Relaxed structures from a DFT study of vanadium (V, which isn't a vacancy) on Al's site in Al7BN8 (Cm)

They can include metastable forms and reference structures, such as a clean host or a free molecule. Learned potentials proposed many of the starting structures, and made any amorphous part.

A periodic cell (Al41B6N48V, charge -4, net moment 2 μB), relaxed in HSE06:
96
Lattice="9.7657 0 0.0055 4.8829 -9.1373 0.0027 -0.0177 0 -10.5579" pbc="T T T"
Al 4.868 -3.063 -10.553
N 7.976 -3.094 -10.493
Al 9.847 -3.038 -10.527
Al 4.973 -0.031 -10.543
N 10.319 -7.603 -9.659
Al 12.244 -7.587 -9.711
Al 2.493 -4.602 -9.717
N 10.379 -4.576 -9.655
N 5.462 -7.637 -9.647
Al 7.411 -4.693 -9.572
N 5.491 -4.557 -9.643
N 5.477 -1.561 -9.616
Al 7.36 -1.593 -9.607
Al 2.469 -1.465 -9.622
N 10.35 -1.495 -9.621
V 7.564 -7.449 -9.534
Al 4.976 -7.596 -7.879
N 12.792 -7.491 -7.875
N 3.039 -4.694 -7.881
Al 4.969 -4.585 -7.864
Al 9.763 -4.579 -7.887
Al 9.779 -7.605 -7.849
N 7.908 -1.59 -7.765
N 3.02 -1.45 -7.772
Al 4.931 -1.504 -7.84
Al 9.822 -1.539 -7.837
N 7.877 -4.246 -7.703
N 7.917 -7.918 -7.584
Al 7.42 -6.093 -7.154
N 10.578 -6.084 -7.058
B 12.229 -6.089 -7.09
N 10.426 -9.126 -6.988
Al 12.264 -9.075 -6.959
N 5.548 -6.09 -6.989
Al 2.493 -3.108 -6.973
N 10.415 -3.068 -6.998
N 5.677 -3.016 -6.997
B 7.346 -2.984 -6.969
N 0.8 -0.025 -6.994
B 2.459 -0.044 -6.939
N 12.723 -6.093 -5.634
N 7.863 -2.985 -5.374
Al 9.766 -9.129 -5.266
Al 4.831 -6.093 -5.265
N 8.023 -6.078 -5.333
Al 9.909 -6.088 -5.285
Al 9.768 -3.059 -5.272
Al 4.985 -3.041 -5.252
N 2.979 -0.071 -5.345
N 12.882 -9.077 -5.213
N 3.111 -3.11 -5.228
Al 0.108 -0.003 -5.249
N 5.512 -7.604 -4.38
Al 7.389 -7.579 -4.42
N 10.395 -7.628 -4.369
N 5.504 -4.576 -4.382
Al 7.379 -4.59 -4.429
N 10.402 -4.553 -4.367
Al 12.324 -7.482 -4.276
Al 2.561 -4.703 -4.284
Al 2.482 -1.608 -4.334
N 10.36 -1.558 -4.341
N 5.485 -1.496 -4.342
Al 7.372 -1.451 -4.332
Al 4.868 -7.577 -2.614
Al 9.87 -7.609 -2.586
N 7.944 -7.486 -2.586
N 7.939 -4.678 -2.612
Al 4.865 -4.605 -2.612
Al 9.868 -4.576 -2.591
Al 4.929 -1.558 -2.562
Al 9.814 -1.497 -2.558
N 3.017 -1.594 -2.506
N 7.904 -1.469 -2.489
N 12.75 -7.973 -2.409
N 2.984 -4.216 -2.415
Al 12.345 -6.093 -1.912
N 5.728 -6.088 -1.768
B 7.365 -6.06 -1.799
N 5.525 -9.105 -1.73
Al 7.367 -9.079 -1.704
N 10.47 -6.091 -1.743
N 5.529 -3.082 -1.721
Al 7.373 -3.118 -1.684
B 2.458 -2.973 -1.688
N 10.556 -3.008 -1.711
B 7.338 -0.081 -1.688
N 5.681 -0.045 -1.723
N 7.908 -5.984 -0.373
N 12.901 -6.095 -0.07
N 2.982 -2.999 -0.088
N 7.853 -0.063 -0.085
Al 4.887 -9.119 0.003
Al 5.038 -6.107 -0.001
Al 9.758 -6.062 -0.032
N 3.135 -0.025 0.002

A periodic cell (Al41B6N48V, charge -2, net moment 4 μB), relaxed in HSE06:
96
Lattice="9.7657 0 0.0055 4.8829 -9.1373 0.0027 -0.0177 0 -10.5579" pbc="T T T"
Al 4.888 -9.12 -10.545
Al 5.023 -6.11 -10.532
N 12.875 -6.09 -10.538
N 8.003 -3.051 -10.523
Al 4.864 -3.047 -10.548
Al 9.876 -3.048 -10.526
Al 4.997 -0.019 -10.542
N 5.408 -7.638 -9.632
N 10.313 -7.586 -9.627
Al 12.247 -7.581 -9.638
Al 2.487 -4.604 -9.648
Al 7.384 -4.615 -9.637
N 10.374 -4.592 -9.633
N 5.48 -4.542 -9.641
N 5.508 -1.557 -9.628
Al 7.382 -1.562 -9.642
Al 2.49 -1.459 -9.641
N 10.369 -1.502 -9.632
V 7.569 -7.467 -9.531
Al 4.977 -7.614 -7.87
Al 4.966 -4.596 -7.863
Al 9.802 -4.574 -7.863
Al 4.951 -1.523 -7.857
Al 9.847 -1.537 -7.851
Al 9.809 -7.651 -7.81
N 12.784 -7.484 -7.778
N 3.035 -4.721 -7.794
N 7.93 -1.627 -7.798
N 3.045 -1.447 -7.788
N 7.901 -4.341 -7.749
N 7.961 -7.899 -7.523
Al 7.398 -6.127 -7.075
N 5.542 -6.099 -6.99
N 10.591 -6.097 -7.01
B 12.217 -6.104 -7.003
Al 2.497 -3.071 -6.985
N 10.422 -3.064 -6.995
N 5.699 -3.046 -7.012
B 7.347 -3.033 -6.999
N 0.818 -0.022 -6.988
N 5.561 -0.031 -6.975
Al 7.39 0 -6.971
B 2.475 -0.017 -6.924
N 12.747 -6.103 -5.392
N 7.859 -3.022 -5.4
Al 4.884 -6.101 -5.287
N 8.005 -6.079 -5.288
Al 9.875 -6.098 -5.266
N 3.127 -3.067 -5.254
Al 9.755 -3.055 -5.283
Al 5.004 -3.045 -5.263
N 2.971 -0.065 -5.309
Al 4.865 -0.018 -5.27
Al 0.131 -0.014 -5.248
N 8.019 -0.003 -5.24
Al 12.257 -7.65 -4.36
N 5.495 -7.596 -4.362
Al 7.382 -7.583 -4.391
N 10.376 -7.645 -4.365
Al 2.494 -4.554 -4.368
N 5.48 -4.592 -4.37
Al 7.363 -4.589 -4.42
N 10.383 -4.552 -4.368
Al 7.374 -1.49 -4.352
Al 2.476 -1.597 -4.335
N 10.358 -1.569 -4.339
N 5.493 -1.509 -4.341
Al 4.97 -7.621 -2.58
Al 9.834 -7.603 -2.583
N 7.928 -7.487 -2.567
Al 4.957 -4.552 -2.585
N 7.919 -4.634 -2.618
Al 9.83 -4.577 -2.593
Al 4.945 -1.536 -2.563
Al 9.836 -1.515 -2.559
N 12.814 -7.745 -2.52
N 3.042 -4.443 -2.526
N 3.026 -1.68 -2.517
N 7.92 -1.386 -2.506
N 5.698 -6.076 -1.764
B 7.358 -6.033 -1.773
Al 7.39 -9.116 -1.686
N 10.605 -9.135 -1.741
N 10.446 -6.089 -1.742
Al 12.278 -6.093 -1.704
Al 7.39 -3.052 -1.695
N 10.591 -3.053 -1.728
B 2.462 -3.037 -1.708
N 5.546 -3.045 -1.71
N 0.662 0 -1.723
B 7.344 -0.005 -1.715
N 7.906 -5.931 -0.374
N 2.979 -3.061 -0.124
N 7.861 -0.002 -0.13
Al 9.741 -6.064 -0.029
N 3.192 -0.086 -0.036

A periodic cell (Al41B6N48V, charge +2), relaxed in DD-RSH-CAM:
96
Lattice="9.7657 0 0.0055 4.8829 -9.1373 0.0027 -0.0177 0 -10.5579" pbc="T T T"
N 8.017 -9.068 -10.497
Al 9.955 -9.122 -10.532
Al 9.818 -6.085 -10.507
N 12.955 -6.093 -10.54
N 8.015 -3.052 -10.54
Al 9.896 -3.05 -10.527
N 7.912 -6.099 -10.419
N 5.593 -7.626 -9.626
V 7.437 -7.561 -9.615
N 10.45 -7.59 -9.646
Al 12.311 -7.584 -9.646
Al 2.515 -4.608 -9.64
N 10.399 -4.581 -9.614
N 5.504 -4.533 -9.639
Al 7.376 -4.474 -9.567
Al 7.366 -1.554 -9.648
Al 2.471 -1.491 -9.613
N 5.467 -1.54 -9.63
N 10.37 -1.491 -9.62
N 8.028 -7.441 -7.999
Al 9.932 -7.574 -7.881
Al 4.959 -4.584 -7.856
Al 9.795 -1.581 -7.854
Al 4.999 -7.628 -7.81
N 12.855 -7.52 -7.803
N 3.052 -4.721 -7.79
Al 9.846 -4.551 -7.842
N 7.922 -4.35 -7.761
N 7.896 -1.643 -7.798
Al 4.958 -1.507 -7.841
N 3.002 -1.428 -7.737
N 10.403 -9.112 -7.004
N 5.56 -6.096 -6.996
N 10.628 -6.074 -7.005
B 12.24 -6.069 -6.974
Al 7.386 -5.979 -7
N 10.424 -3.055 -6.972
N 5.693 -3.04 -7.012
B 7.337 -3.022 -6.993
N 0.84 -0.083 -6.975
Al 7.371 -0.001 -6.984
Al 2.488 -3.123 -6.947
B 2.319 -0.403 -6.793
N 12.741 -6.101 -5.398
N 7.854 -3.034 -5.396
N 2.949 -0.085 -5.423
Al 4.868 -6.099 -5.286
N 8.015 -6.109 -5.292
Al 9.896 -6.1 -5.262
Al 4.999 -3.052 -5.259
Al 9.75 -3.057 -5.26
Al 4.875 -0.021 -5.29
N 7.988 -0.013 -5.254
N 3.12 -3.071 -5.231
Al 0.08 -0.033 -5.225
Al 7.345 -7.611 -4.459
N 10.348 -7.653 -4.363
Al 12.235 -7.658 -4.375
N 5.479 -7.611 -4.381
Al 2.477 -4.558 -4.354
N 5.487 -4.602 -4.374
Al 7.362 -4.597 -4.429
N 5.474 -1.506 -4.356
Al 7.354 -1.497 -4.359
N 10.363 -4.561 -4.346
Al 2.475 -1.616 -4.308
N 10.366 -1.565 -4.328
Al 4.925 -7.652 -2.61
Al 9.842 -7.593 -2.585
N 7.887 -7.454 -2.586
N 7.89 -4.747 -2.565
Al 9.842 -4.597 -2.573
Al 4.929 -4.532 -2.608
Al 4.959 -1.534 -2.575
Al 9.825 -1.522 -2.558
N 12.785 -7.752 -2.524
N 3.023 -4.438 -2.506
N 3.035 -1.635 -2.483
N 7.908 -1.402 -2.513
B 7.235 -6.098 -2.128
N 5.73 -6.097 -1.818
N 5.545 -9.131 -1.714
Al 7.371 -9.11 -1.714
N 10.584 -9.133 -1.738
N 10.414 -6.096 -1.69
Al 12.265 -6.099 -1.689
N 5.538 -3.052 -1.718
Al 7.368 -3.062 -1.699
N 10.584 -3.053 -1.724
B 2.446 -3.05 -1.7
B 7.344 -0.004 -1.735
N 2.985 -3.026 -0.103
N 7.892 -0.003 -0.123
Al 5.083 -6.056 -0.019
Al 4.885 -3.038 -0.002
Al 0.014 -0.021 -0.012

A periodic cell (Al41B6N48V, charge +1, net moment 1 μB), relaxed in DD-RSH-CAM:
96
Lattice="9.7657 0 0.0055 4.8829 -9.1373 0.0027 -0.0177 0 -10.5579" pbc="T T T"
N 8.021 -9.129 -10.527
Al 5.009 -6.072 -10.549
N 12.901 -6.098 -10.528
N 8.012 -3.051 -10.535
Al 9.891 -3.047 -10.535
Al 5.048 -0.007 -10.543
N 5.54 -7.634 -9.633
V 7.426 -7.62 -9.629
N 10.351 -7.586 -9.631
Al 12.249 -7.581 -9.641
Al 2.49 -4.605 -9.645
N 10.371 -4.594 -9.633
N 5.488 -4.542 -9.633
Al 7.362 -4.511 -9.625
N 5.484 -1.55 -9.634
Al 7.37 -1.563 -9.641
Al 2.472 -1.509 -9.634
N 10.365 -1.496 -9.629
Al 4.952 -4.58 -7.851
Al 9.84 -4.558 -7.851
Al 4.953 -1.514 -7.853
N 7.91 -7.763 -7.805
Al 4.954 -7.607 -7.831
Al 9.87 -7.622 -7.841
N 12.806 -7.497 -7.804
N 3.034 -4.705 -7.798
N 7.921 -4.446 -7.8
N 7.91 -1.659 -7.795
Al 9.828 -1.546 -7.847
N 3.028 -1.401 -7.795
N 5.544 -6.093 -6.992
Al 7.375 -6.065 -6.968
N 10.593 -6.09 -7.009
B 12.224 -6.083 -6.988
Al 2.495 -3.058 -6.972
N 10.425 -3.051 -6.989
N 5.706 -3.045 -7.013
B 7.331 -3.036 -6.987
B 2.435 -0.054 -6.975
N 0.821 -0.013 -7.012
N 5.54 -0.001 -6.994
Al 7.382 -0.008 -6.976
N 12.742 -6.094 -5.403
N 7.858 -3.049 -5.402
N 2.974 -0.012 -5.412
Al 4.874 -6.094 -5.275
N 8.02 -6.099 -5.26
Al 9.899 -6.093 -5.251
N 3.134 -3.051 -5.252
Al 5.012 -3.049 -5.255
Al 9.759 -3.049 -5.275
Al 0.124 -0.008 -5.252
Al 4.877 -0.006 -5.277
N 8.014 -0.004 -5.254
Al 12.257 -7.652 -4.367
N 5.493 -7.594 -4.36
Al 7.371 -7.588 -4.378
N 10.375 -7.644 -4.357
N 5.495 -4.598 -4.359
Al 7.374 -4.606 -4.371
Al 2.492 -4.538 -4.367
N 10.376 -4.546 -4.354
Al 2.491 -1.566 -4.366
N 10.377 -1.553 -4.351
N 5.494 -1.501 -4.358
Al 7.375 -1.492 -4.365
Al 4.955 -7.631 -2.585
Al 9.846 -7.603 -2.581
Al 4.957 -4.552 -2.585
Al 9.846 -4.583 -2.579
Al 4.964 -1.539 -2.582
Al 9.842 -1.515 -2.576
N 12.803 -7.75 -2.516
N 7.92 -7.487 -2.525
N 7.92 -4.71 -2.519
N 3.039 -4.44 -2.516
N 3.041 -1.651 -2.513
N 7.923 -1.394 -2.514
B 7.329 -6.094 -1.772
N 5.712 -6.093 -1.746
N 10.432 -6.094 -1.712
Al 12.274 -6.095 -1.699
B 2.456 -3.05 -1.721
N 5.548 -3.047 -1.715
Al 7.384 -3.049 -1.701
N 10.596 -3.047 -1.731
N 0.664 0 -1.716
Al 2.495 -0.002 -1.724
N 5.715 0 -1.741
B 7.346 -0.001 -1.732
N 12.754 -9.136 -0.108
N 7.862 -6.108 -0.137
N 2.987 -3.043 -0.119
Al 9.798 -6.081 -0.001
Al 4.887 -3.045 -0.003
Al 9.768 -0.013 -0.004

A periodic cell (Al41B6N48V, net moment 2 μB), relaxed in DD-RSH-CAM:
96
Lattice="9.7657 0 0.0055 4.8829 -9.1373 0.0027 -0.0177 0 -10.5579" pbc="T T T"
Al 4.994 -6.091 -10.539
N 12.877 -6.095 -10.532
N 8.012 -3.035 -10.536
Al 9.888 -3.044 -10.534
Al 5.026 -0.02 -10.548
Al 7.365 -4.52 -9.654
N 5.449 -7.639 -9.634
V 7.432 -7.646 -9.632
N 10.323 -7.588 -9.63
Al 12.238 -7.581 -9.641
Al 2.484 -4.607 -9.647
N 10.37 -4.591 -9.633
N 5.483 -4.546 -9.636
N 5.496 -1.557 -9.633
Al 7.373 -1.557 -9.641
Al 2.486 -1.515 -9.649
N 10.371 -1.497 -9.633
Al 4.944 -7.606 -7.851
Al 4.954 -4.585 -7.856
Al 9.836 -4.56 -7.855
Al 4.955 -1.517 -7.857
Al 9.844 -1.537 -7.851
Al 9.846 -7.635 -7.825
N 12.786 -7.491 -7.793
N 3.033 -4.707 -7.8
N 7.916 -4.45 -7.801
N 7.922 -1.655 -7.797
N 3.037 -1.403 -7.8
N 7.937 -7.767 -7.696
B 7.342 -9.128 -6.965
N 5.539 -6.095 -6.991
Al 7.378 -6.092 -6.956
N 10.589 -6.091 -7.006
B 12.216 -6.092 -6.991
Al 2.499 -3.052 -6.983
N 5.709 -3.05 -7.015
N 10.426 -3.051 -6.993
B 7.336 -3.049 -6.997
N 0.824 -0.001 -7.009
N 5.549 -0.014 -6.986
Al 7.384 -0.009 -6.974
N 12.744 -6.096 -5.399
N 7.862 -3.048 -5.406
N 2.978 -0.015 -5.379
Al 4.877 -6.095 -5.276
N 3.136 -3.053 -5.26
Al 5.013 -3.049 -5.259
Al 9.761 -3.049 -5.28
Al 0.133 -0.003 -5.254
Al 4.877 -0.008 -5.273
N 8.02 -0.003 -5.252
N 8.017 -6.087 -5.238
Al 9.895 -6.092 -5.25
Al 12.261 -7.652 -4.364
N 5.496 -7.591 -4.355
Al 7.378 -7.583 -4.359
N 10.379 -7.643 -4.356
N 5.492 -4.595 -4.358
Al 7.372 -4.597 -4.367
Al 2.496 -4.539 -4.372
N 10.382 -4.544 -4.357
Al 2.491 -1.57 -4.368
N 10.375 -1.554 -4.353
N 5.499 -1.505 -4.357
Al 7.379 -1.492 -4.367
Al 4.966 -7.626 -2.577
Al 9.843 -7.604 -2.577
Al 4.96 -4.555 -2.579
Al 9.843 -4.579 -2.582
Al 4.96 -1.541 -2.582
Al 9.843 -1.514 -2.575
N 12.81 -7.747 -2.517
N 7.926 -7.49 -2.518
N 7.923 -4.68 -2.535
N 3.042 -4.445 -2.525
N 3.039 -1.669 -2.53
N 7.926 -1.391 -2.519
N 5.711 -6.085 -1.737
B 7.346 -6.062 -1.721
N 10.437 -6.091 -1.725
Al 12.273 -6.094 -1.703
B 2.46 -3.054 -1.725
N 5.55 -3.045 -1.713
Al 7.389 -3.04 -1.702
N 10.598 -3.048 -1.733
N 0.666 -0.003 -1.717
Al 2.505 -0.016 -1.723
N 5.72 -0.002 -1.745
B 7.344 -0.001 -1.729
N 7.884 -6.025 -0.184
N 12.74 -9.136 -0.117
N 2.987 -3.062 -0.127
Al 9.774 -6.073 -0.015
Al 4.885 -3.05 0
N 3.174 -0.068 -0.018
Al 9.76 -0.002 0.002

A periodic cell (Al41B6N48V, charge -1, net moment 3 μB), relaxed in DD-RSH-CAM:
96
Lattice="9.7657 0 0.0055 4.8829 -9.1373 0.0027 -0.0177 0 -10.5579" pbc="T T T"
Al 4.872 -9.126 -10.552
Al 5.004 -0.026 -10.55
Al 4.999 -6.107 -10.528
N 12.864 -6.093 -10.536
N 8.004 -3.037 -10.529
Al 9.877 -3.044 -10.53
Al 7.364 -4.562 -9.656
Al 2.488 -1.501 -9.659
N 5.403 -7.642 -9.631
V 7.507 -7.565 -9.57
N 10.304 -7.588 -9.627
Al 12.24 -7.583 -9.642
Al 2.48 -4.608 -9.649
N 10.366 -4.591 -9.632
N 5.474 -4.546 -9.639
N 5.501 -1.558 -9.63
Al 7.375 -1.557 -9.643
N 10.371 -1.501 -9.635
Al 4.952 -7.604 -7.866
Al 4.956 -4.593 -7.86
Al 9.828 -4.558 -7.856
Al 4.954 -1.524 -7.858
Al 9.852 -1.531 -7.853
Al 9.841 -7.644 -7.807
N 12.774 -7.489 -7.784
N 3.03 -4.712 -7.799
N 7.912 -4.41 -7.782
N 7.93 -1.647 -7.8
N 3.042 -1.418 -7.8
N 7.965 -7.805 -7.578
N 5.534 -6.097 -6.987
Al 7.378 -6.11 -6.995
N 10.585 -6.089 -7.004
B 12.213 -6.096 -6.995
Al 2.501 -3.054 -6.989
N 5.706 -3.054 -7.016
B 7.35 -3.061 -7.009
N 10.428 -3.05 -6.993
N 0.826 -0.001 -7
N 5.558 -0.028 -6.978
Al 7.389 -0.012 -6.973
B 7.357 -9.117 -6.94
N 12.745 -6.099 -5.396
N 7.863 -3.041 -5.407
Al 4.88 -6.097 -5.277
Al 9.881 -6.092 -5.253
N 3.133 -3.059 -5.263
Al 9.76 -3.05 -5.282
Al 5.01 -3.049 -5.263
Al 0.134 -0.004 -5.253
N 2.977 -0.035 -5.346
Al 4.874 -0.015 -5.27
N 8.008 -6.078 -5.249
N 8.021 -0.003 -5.248
Al 12.26 -7.651 -4.364
N 5.497 -7.592 -4.356
Al 7.381 -7.58 -4.365
N 10.378 -7.644 -4.362
N 5.488 -4.592 -4.361
Al 7.369 -4.591 -4.383
Al 2.498 -4.545 -4.373
N 10.385 -4.545 -4.364
Al 2.486 -1.582 -4.359
N 10.369 -1.56 -4.35
N 5.499 -1.51 -4.351
Al 7.379 -1.493 -4.365
Al 4.972 -7.623 -2.574
Al 9.837 -7.606 -2.581
N 7.923 -4.656 -2.568
Al 4.96 -4.556 -2.579
Al 9.838 -4.578 -2.59
Al 4.951 -1.54 -2.575
Al 9.841 -1.513 -2.57
N 12.813 -7.745 -2.52
N 7.928 -7.491 -2.534
N 3.043 -4.448 -2.529
N 3.032 -1.681 -2.535
N 7.924 -1.391 -2.518
N 5.707 -6.08 -1.741
N 10.443 -6.091 -1.738
Al 12.275 -6.095 -1.707
B 7.358 -6.039 -1.729
B 2.46 -3.052 -1.721
N 10.592 -3.052 -1.731
N 5.548 -3.045 -1.713
Al 7.388 -3.042 -1.696
N 0.664 -0.004 -1.722
Al 2.506 -0.01 -1.711
N 5.72 -0.001 -1.748
B 7.345 -0.005 -1.723
N 7.907 -5.952 -0.271
N 2.984 -3.072 -0.129
N 7.854 -0.001 -0.126
Al 9.764 -6.064 -0.03
Al 4.883 -3.049 0.003
N 3.183 -0.103 -0.044

A periodic cell (Al41B6N48V, charge -2, net moment 2 μB), relaxed in DD-RSH-CAM:
96
Lattice="9.7657 0 0.0055 4.8829 -9.1373 0.0027 -0.0177 0 -10.5579" pbc="T T T"
Al 4.881 -9.127 -10.547
Al 5.024 -6.108 -10.531
Al 9.717 -6.064 -10.549
N 12.882 -6.096 -10.531
Al 4.882 -3.061 -10.547
N 8.001 -3.079 -10.51
Al 9.873 -3.051 -10.524
Al 5.001 -0.022 -10.543
Al 2.488 -1.488 -9.652
N 5.44 -7.645 -9.637
N 10.332 -7.604 -9.635
Al 12.248 -7.588 -9.635
Al 7.411 -4.666 -9.585
Al 2.493 -4.607 -9.642
N 5.491 -4.553 -9.636
N 10.388 -4.58 -9.634
N 5.496 -1.558 -9.63
Al 7.375 -1.579 -9.634
N 10.369 -1.504 -9.634
V 7.549 -7.48 -9.526
Al 4.981 -7.606 -7.866
Al 4.982 -4.582 -7.855
Al 9.766 -4.59 -7.87
Al 4.942 -1.505 -7.853
Al 9.79 -7.604 -7.826
N 12.798 -7.477 -7.782
N 3.048 -4.715 -7.793
N 7.92 -1.592 -7.793
N 3.032 -1.456 -7.8
Al 9.836 -1.546 -7.85
N 7.876 -4.258 -7.711
N 7.924 -7.913 -7.578
Al 7.43 -6.096 -7.145
N 10.428 -9.135 -6.981
Al 12.26 -9.114 -6.969
N 5.559 -6.093 -6.999
N 10.612 -6.087 -6.999
B 12.226 -6.093 -7
Al 2.489 -3.078 -6.986
N 10.416 -3.07 -6.996
N 5.684 -3.017 -6.999
B 7.34 -2.997 -6.984
N 0.809 -0.03 -6.994
B 2.456 -0.037 -6.946
N 12.761 -6.097 -5.387
N 7.858 -3.002 -5.374
Al 4.898 -6.095 -5.296
N 8.011 -6.08 -5.319
Al 9.881 -6.091 -5.267
N 3.121 -3.062 -5.252
Al 9.753 -3.052 -5.282
Al 4.999 -3.038 -5.258
N 2.972 -0.063 -5.34
Al 0.123 -0.013 -5.253
Al 4.867 -0.007 -5.275
N 12.892 -9.133 -5.235
N 5.498 -7.596 -4.369
Al 7.385 -7.582 -4.418
N 10.38 -7.637 -4.36
Al 12.26 -7.641 -4.359
Al 2.497 -4.552 -4.367
N 5.49 -4.588 -4.372
Al 7.374 -4.592 -4.428
N 10.385 -4.549 -4.36
Al 2.481 -1.586 -4.343
N 10.365 -1.563 -4.341
N 5.49 -1.499 -4.342
Al 7.372 -1.482 -4.342
Al 4.97 -7.627 -2.587
Al 9.835 -7.603 -2.58
N 7.925 -7.507 -2.583
N 7.92 -4.661 -2.608
Al 4.962 -4.558 -2.589
Al 9.835 -4.587 -2.586
Al 4.951 -1.541 -2.567
Al 9.838 -1.518 -2.562
N 12.812 -7.747 -2.516
N 3.044 -4.449 -2.523
N 3.032 -1.678 -2.515
N 7.92 -1.396 -2.497
N 5.697 -6.087 -1.766
B 7.353 -6.054 -1.778
Al 7.39 -9.13 -1.702
N 10.439 -6.094 -1.72
Al 12.273 -6.097 -1.694
N 5.55 -3.051 -1.713
Al 7.393 -3.072 -1.683
N 10.591 -3.054 -1.726
B 2.464 -3.049 -1.709
N 0.665 -0.003 -1.722
N 5.717 -0.003 -1.741
B 7.346 -0.013 -1.708
N 7.888 -5.984 -0.359
N 2.995 -3.062 -0.127
N 7.864 -0.012 -0.122
N 3.168 -0.052 -0.016

A periodic cell (Al41B6N48V, charge -3, net moment 3 μB), relaxed in DD-RSH-CAM:
96
Lattice="9.7657 0 0.0055 4.8829 -9.1373 0.0027 -0.0177 0 -10.5579" pbc="T T T"
Al 4.887 -9.122 -10.543
Al 5.036 -6.111 -10.534
Al 9.696 -6.064 -10.54
N 12.884 -6.093 -10.534
Al 4.882 -3.058 -10.544
N 8.007 -3.07 -10.514
Al 9.878 -3.051 -10.521
Al 4.998 -0.025 -10.541
N 5.4 -7.643 -9.637
N 10.34 -7.609 -9.637
Al 12.256 -7.586 -9.63
Al 7.423 -4.675 -9.584
Al 2.494 -4.608 -9.641
N 5.492 -4.551 -9.639
N 10.397 -4.575 -9.639
N 5.506 -1.561 -9.625
Al 7.38 -1.577 -9.632
Al 2.493 -1.471 -9.644
N 10.371 -1.503 -9.632
V 7.593 -7.449 -9.523
Al 5 -7.616 -7.868
Al 4.997 -4.581 -7.855
Al 9.726 -4.627 -7.887
Al 4.934 -1.498 -7.852
Al 9.75 -7.593 -7.831
N 12.805 -7.473 -7.773
N 3.058 -4.724 -7.792
N 7.918 -1.572 -7.792
Al 9.832 -1.554 -7.848
N 3.031 -1.483 -7.792
N 7.851 -4.216 -7.697
N 7.917 -7.965 -7.516
Al 7.451 -6.11 -7.169
N 10.426 -9.131 -6.98
Al 12.257 -9.101 -6.968
N 5.567 -6.096 -7
N 10.627 -6.094 -6.993
B 12.228 -6.1 -7.004
Al 2.481 -3.097 -6.989
N 10.406 -3.09 -7.004
N 5.674 -3.003 -6.994
B 7.33 -2.975 -6.982
N 0.799 -0.049 -6.979
B 2.457 -0.049 -6.921
N 12.771 -6.1 -5.377
N 7.855 -2.985 -5.375
Al 4.905 -6.097 -5.3
N 8.017 -6.077 -5.319
Al 9.884 -6.093 -5.271
Al 9.749 -3.059 -5.29
Al 4.989 -3.033 -5.259
N 2.971 -0.085 -5.301
Al 4.861 -0.006 -5.275
N 12.888 -9.131 -5.229
N 3.112 -3.068 -5.25
Al 0.118 -0.018 -5.248
N 5.5 -7.598 -4.372
Al 7.388 -7.586 -4.426
N 10.383 -7.638 -4.358
Al 12.262 -7.639 -4.354
Al 2.498 -4.558 -4.366
N 5.489 -4.583 -4.379
Al 7.374 -4.581 -4.449
N 10.388 -4.551 -4.361
Al 2.474 -1.599 -4.327
N 10.357 -1.571 -4.338
N 5.488 -1.499 -4.337
Al 7.368 -1.479 -4.337
Al 4.972 -7.624 -2.589
Al 9.832 -7.6 -2.578
N 7.927 -7.502 -2.599
Al 4.96 -4.555 -2.595
N 7.921 -4.632 -2.643
Al 9.831 -4.587 -2.587
Al 4.945 -1.537 -2.561
Al 9.837 -1.517 -2.558
N 12.815 -7.744 -2.515
N 3.045 -4.452 -2.526
N 3.027 -1.689 -2.512
N 7.921 -1.393 -2.495
N 5.69 -6.08 -1.782
B 7.359 -6.034 -1.798
Al 7.395 -9.118 -1.696
N 10.44 -6.093 -1.722
Al 12.272 -6.095 -1.69
Al 7.393 -3.071 -1.685
N 10.591 -3.053 -1.726
B 2.467 -3.045 -1.701
N 5.549 -3.049 -1.714
N 0.666 0 -1.725
N 5.723 -0.002 -1.743
B 7.347 -0.014 -1.704
N 7.893 -5.943 -0.423
N 2.996 -3.068 -0.127
N 7.865 -0.013 -0.128
N 3.191 -0.099 -0.045
